Computed properties of Ti5W4 (P-3m1)

This crystal was built from V5W4 (P-3m1; itself a constructed crystal) by replacing V by Ti.

How was it computed?
Structure relaxed by r2SCAN in a DFT program. Relaxed separately: the hybrid HSE06.

Computing times, on virtual CPUs of a shared AMD EPYC server
Method | k-points | One run
r2SCAN | 8×8×4 | 36 s on 1 CPU
r2SCAN+SOC | 8×8×4 | 72 s on 1 CPU
HSE06 | 8×8×4 | 45 s on 6 CPUs
HISS | 8×8×4 | 48 s on 6 CPUs
One run is the wall time to compute the 9-atom cell from scratch, at fixed geometry with those k-points, plus any analysis of its bands, orbitals and charges, which differs between methods.

The resistivity is only the part that phonons cause in a perfect, ordered crystal, by the Boltzmann equation with harmonic phonons and no thermal expansion. In tests, half of 74 compounds measured 1.1 to 2 times r2SCAN's value, or 1.2 to 2.1 times PBEsol's, in part from their defects. A quarter measured more, carbides often several times as much, and a few about a third less than was computed. Spin-orbit coupling is left out, and can matter with W: in tests with Ta, W, Re, Ir and Pt, leaving it out put the resistivity 4 to 36% low. With a mean free path under about 3 nm a real metal's resistivity begins to saturate. That is left out, and may be why PBEsol puts titanium's and vanadium's about 25% high. Vanadium's is 60% high in r2SCAN, which makes its coupling too strong. The mean over directions is the inverse of the mean conductivity, and is near a polycrystal's value. HSE06 tends to make a metal's bands too wide and its moments too large, so a GGA is often nearer to measurement.

What does the calculation predict?
Method | Formation energy (eV/atom) | Volume per atom (Å³) | Resistivity from phonons at 300 K (mean over directions), in μΩ cm
r2SCAN | 0.059 | 16.21 | 61.4
HSE06 | 0.104 | 16.22 | n/a

It has no band gap in r2SCAN, and the states at the Fermi level are mainly Ti d and W d. It has none in HSE06 or HISS either.

What is known of its stability?
At 0 K, r2SCAN finds no imaginary vibration in a supercell of 288 atoms. In r2SCAN it is unstable against its elements.

Where are the atoms?
Trigonal, P-3m1 (No. 164), with a = 4.578 Å, c = 8.039 Å
Ti 1a (0, 0, 0), 2d (1/3, 2/3, 0.217), 2d (2/3, 1/3, 0.423)
W 2c (0, 0, 0.344), 2d (2/3, 1/3, 0.100)